Relaxed structures: Cd(0001) on ZnF2(110) (rutile structure)

The metal film is strained to fit the substrate, and the learned potential PET-MAD placed it. DFT then relaxed the substrate's upper half and the film's two nearest planes, with the rest of the film rigid.

The interface (48 Cd, 48 F and 24 Zn atoms), relaxed in r2SCAN+rVV10:
120
Lattice="-6.6226 3.1184 0 -6.6226 -9.3552 0 0 0 32.0903" pbc="T T F"
F -9.934 -6.24 5.5
F -9.934 -3.122 5.5
F -3.312 -3.121 5.5
F -3.312 -0.003 5.5
F -7.851 -7.797 6.632
F -12.018 -4.679 6.633
Zn -9.934 -4.68 6.641
F -7.851 -4.679 6.632
F -5.395 -4.679 6.633
Zn -9.934 -1.562 6.641
F -7.851 -1.56 6.632
F -5.395 -1.56 6.633
Zn -3.312 -1.562 6.641
F -1.228 -1.56 6.632
F -5.395 1.558 6.633
Zn -3.312 1.556 6.641
Zn -6.623 -6.238 6.827
Zn -6.623 -3.119 6.827
Zn -6.623 -0.001 6.827
Zn -0.001 -0.001 6.827
F -9.934 -6.238 8.071
F -9.934 -3.119 8.071
F -3.311 -3.119 8.071
F -3.311 -0.001 8.071
F -6.623 -6.237 8.789
F -6.623 -3.119 8.789
F -6.623 0 8.789
F -0.001 0 8.789
F -8.628 -7.796 10.085
Zn -6.623 -7.796 10.085
Zn -9.934 -6.237 10.085
F -11.24 -4.678 10.085
F -8.628 -4.678 10.085
Zn -6.623 -4.678 10.085
F -4.617 -4.678 10.085
Zn -9.934 -3.118 10.085
Zn -3.311 -3.118 10.085
F -8.628 -1.559 10.085
Zn -6.623 -1.559 10.085
F -4.617 -1.559 10.085
F -2.005 -1.559 10.085
Zn -3.311 0 10.085
Zn -6.623 1.559 10.085
F -4.617 1.559 10.085
F -13.24 -6.232 11.385
F -6.631 -6.208 11.422
F -6.626 -3.128 11.376
F -6.601 -0.014 11.419
F -9.841 -6.195 12.075
F -9.864 -3.119 12.089
F -3.278 -3.136 12.069
F -3.293 -0.01 12.065
Zn -9.879 -7.788 13.342
F -11.915 -4.662 13.293
Zn -6.564 -3.117 13.341
F -7.873 -7.79 13.385
Zn -13.199 -6.218 13.429
Zn -9.911 -4.656 13.433
F -5.307 -4.66 13.443
Zn -9.863 -1.556 13.389
F -7.848 -1.612 13.428
F -5.274 -1.607 13.4
Zn -3.244 -1.571 13.381
F -1.231 -1.529 13.371
F -5.275 1.594 13.353
Zn -6.582 -6.238 13.482
Zn -6.544 0.001 13.486
F -7.868 -4.63 13.596
F -9.961 -6.253 14.642
F -3.235 -3.121 14.639
F -3.248 0.004 14.622
F -9.984 -3.076 14.692
Cd -7.049 0.08 16.244
Cd -6.451 -7.387 16.296
Cd -11.831 -6.787 16.258
Cd -4.703 -5.103 16.566
Cd -7.623 -4.812 16.585
Cd -5.91 -2.48 16.567
Cd -1.405 -0.418 16.766
Cd -4.266 -0.057 16.864
Cd -3.102 -2.714 17.221
Cd -9.166 -7.158 17.448
Cd -10.361 -4.567 17.564
Cd -8.591 -2.191 17.571
Cd -6.084 1.299 19.111
Cd -7.266 -8.555 19.413
Cd -5.54 -6.238 19.388
Cd -4.926 -1.341 19.514
Cd -6.686 -3.65 19.642
Cd -8.275 -6.001 20.227
Cd -3.901 -3.895 20.2
Cd -7.618 -0.991 20.242
Cd -11.216 -5.761 20.296
Cd -2.133 -1.526 20.256
Cd -3.436 1.003 20.323
Cd -9.447 -3.392 20.376
Cd -5.73 -7.799 23.032
Cd -8.49 -7.539 23.032
Cd -4.074 -5.46 23.032
Cd -6.834 -5.2 23.032
Cd -9.593 -4.94 23.032
Cd -2.419 -3.121 23.032
Cd -5.178 -2.861 23.032
Cd -7.938 -2.602 23.032
Cd -0.763 -0.783 23.032
Cd -3.523 -0.523 23.032
Cd -6.282 -0.263 23.032
Cd -4.626 2.076 23.032
Cd -7.202 -8.492 25.817
Cd -5.546 -6.153 25.817
Cd -8.306 -5.893 25.817
Cd -11.065 -5.633 25.817
Cd -3.89 -3.814 25.817
Cd -6.65 -3.554 25.817
Cd -9.409 -3.294 25.817
Cd -2.235 -1.475 25.817
Cd -4.994 -1.216 25.817
Cd -7.754 -0.956 25.817
Cd -3.339 1.123 25.817
Cd -6.098 1.383 25.817

The strained film alone (48 Cd atoms), relaxed in r2SCAN+rVV10:
48
Lattice="-6.6226 3.1184 0 -6.6226 -9.3552 0 0 0 32.0903" pbc="T T F"
Cd -6.416 -7.379 16.523
Cd -11.9 -6.837 16.487
Cd -7.029 0.112 16.478
Cd -5.882 -2.45 16.6
Cd -1.463 -0.391 16.67
Cd -4.738 -5.025 16.808
Cd -7.568 -4.813 16.843
Cd -4.24 -0.092 16.814
Cd -3.112 -2.688 17.321
Cd -9.189 -7.16 17.363
Cd -10.351 -4.534 17.454
Cd -8.599 -2.185 17.458
Cd -6.101 1.293 19.289
Cd -7.278 -8.566 19.423
Cd -6.676 -3.634 19.547
Cd -5.529 -6.257 19.592
Cd -4.942 -1.307 19.564
Cd -8.285 -5.988 20.209
Cd -11.182 -5.753 20.232
Cd -3.927 -3.895 20.233
Cd -2.164 -1.534 20.242
Cd -7.672 -1.014 20.215
Cd -3.406 1.018 20.292
Cd -9.411 -3.382 20.351
Cd -5.73 -7.799 23.032
Cd -8.49 -7.539 23.032
Cd -4.074 -5.46 23.032
Cd -6.834 -5.2 23.032
Cd -9.593 -4.94 23.032
Cd -2.419 -3.121 23.032
Cd -5.178 -2.861 23.032
Cd -7.938 -2.602 23.032
Cd -0.763 -0.783 23.032
Cd -3.523 -0.523 23.032
Cd -6.282 -0.263 23.032
Cd -4.626 2.076 23.032
Cd -7.202 -8.492 25.817
Cd -5.546 -6.153 25.817
Cd -8.306 -5.893 25.817
Cd -11.065 -5.633 25.817
Cd -3.89 -3.814 25.817
Cd -6.65 -3.554 25.817
Cd -9.409 -3.294 25.817
Cd -2.235 -1.475 25.817
Cd -4.994 -1.216 25.817
Cd -7.754 -0.956 25.817
Cd -3.339 1.123 25.817
Cd -6.098 1.383 25.817

The substrate's slab alone (48 F and 24 Zn atoms), relaxed in r2SCAN+rVV10:
72
Lattice="-6.6226 3.1184 0 -6.6226 -9.3552 0 0 0 32.0903" pbc="T T F"
F -9.934 -6.24 5.5
F -9.934 -3.122 5.5
F -3.312 -3.121 5.5
F -3.312 -0.003 5.5
F -7.851 -7.797 6.632
F -12.018 -4.679 6.633
Zn -9.934 -4.68 6.641
F -7.851 -4.679 6.632
F -5.395 -4.679 6.633
Zn -9.934 -1.562 6.641
F -7.851 -1.56 6.632
F -5.395 -1.56 6.633
Zn -3.312 -1.562 6.641
F -1.228 -1.56 6.632
F -5.395 1.558 6.633
Zn -3.312 1.556 6.641
Zn -6.623 -6.238 6.827
Zn -6.623 -3.119 6.827
Zn -6.623 -0.001 6.827
Zn -0.001 -0.001 6.827
F -9.934 -6.238 8.071
F -9.934 -3.119 8.071
F -3.311 -3.119 8.071
F -3.311 -0.001 8.071
F -6.623 -6.237 8.789
F -6.623 -3.119 8.789
F -6.623 0 8.789
F -0.001 0 8.789
F -8.628 -7.796 10.085
Zn -6.623 -7.796 10.085
Zn -9.934 -6.237 10.085
F -11.24 -4.678 10.085
F -8.628 -4.678 10.085
Zn -6.623 -4.678 10.085
F -4.617 -4.678 10.085
Zn -9.934 -3.118 10.085
Zn -3.311 -3.118 10.085
F -8.628 -1.559 10.085
Zn -6.623 -1.559 10.085
F -4.617 -1.559 10.085
F -2.005 -1.559 10.085
Zn -3.311 0 10.085
Zn -6.623 1.559 10.085
F -4.617 1.559 10.085
F -6.623 -6.237 11.38
F -6.623 -3.119 11.38
F -6.623 0 11.38
F 0 0 11.38
F -9.936 -6.238 12.099
F -9.936 -3.12 12.099
F -3.313 -3.12 12.099
F -3.313 -0.001 12.099
Zn -6.625 -6.237 13.34
Zn -6.625 -3.119 13.34
Zn -6.625 -0.001 13.34
Zn -0.002 -0.001 13.34
F -7.853 -7.797 13.536
F -12.02 -4.678 13.535
Zn -9.936 -4.68 13.528
F -7.853 -4.678 13.536
F -5.397 -4.678 13.535
Zn -3.314 -4.68 13.528
F -7.853 -1.56 13.536
F -5.397 -1.56 13.535
Zn -3.314 -1.561 13.528
F -1.23 -1.56 13.536
F -5.397 1.558 13.535
Zn -3.314 1.557 13.528
F -9.937 -6.239 14.668
F -9.937 -3.12 14.668
F -3.314 -3.12 14.668
F -3.314 -0.002 14.668

The strained film alone (48 Cd atoms), relaxed in r2SCAN+rVV10:
48
Lattice="-6.6226 3.1184 0 -6.6226 -9.3552 0 0 0 32.0903" pbc="T T F"
Cd -5.906 -7.542 16.529
Cd -8.665 -7.282 16.529
Cd -11.425 -7.022 16.529
Cd -4.25 -5.203 16.529
Cd -7.01 -4.943 16.529
Cd -9.769 -4.684 16.529
Cd -2.594 -2.864 16.529
Cd -5.354 -2.605 16.529
Cd -8.113 -2.345 16.529
Cd -0.939 -0.526 16.529
Cd -3.698 -0.266 16.529
Cd -6.458 -0.006 16.529
Cd -7.336 -8.262 19.503
Cd -5.681 -5.923 19.503
Cd -8.44 -5.663 19.503
Cd -11.2 -5.403 19.503
Cd -4.025 -3.584 19.503
Cd -6.785 -3.324 19.503
Cd -9.544 -3.065 19.503
Cd -2.369 -1.246 19.503
Cd -5.129 -0.986 19.503
Cd -7.888 -0.726 19.503
Cd -3.473 1.353 19.503
Cd -6.233 1.613 19.503
Cd -5.881 -7.561 22.493
Cd -8.64 -7.301 22.493
Cd -11.399 -7.041 22.493
Cd -4.225 -5.222 22.493
Cd -6.984 -4.962 22.493
Cd -9.744 -4.702 22.493
Cd -2.569 -2.883 22.493
Cd -5.329 -2.623 22.493
Cd -8.088 -2.363 22.493
Cd -0.914 -0.544 22.493
Cd -3.673 -0.284 22.493
Cd -6.432 -0.025 22.493
Cd -7.352 -8.254 25.279
Cd -5.697 -5.915 25.279
Cd -8.456 -5.655 25.279
Cd -11.215 -5.395 25.279
Cd -4.041 -3.576 25.279
Cd -6.8 -3.316 25.279
Cd -9.56 -3.056 25.279
Cd -2.385 -1.237 25.279
Cd -5.145 -0.977 25.279
Cd -7.904 -0.718 25.279
Cd -3.489 1.361 25.279
Cd -6.248 1.621 25.279
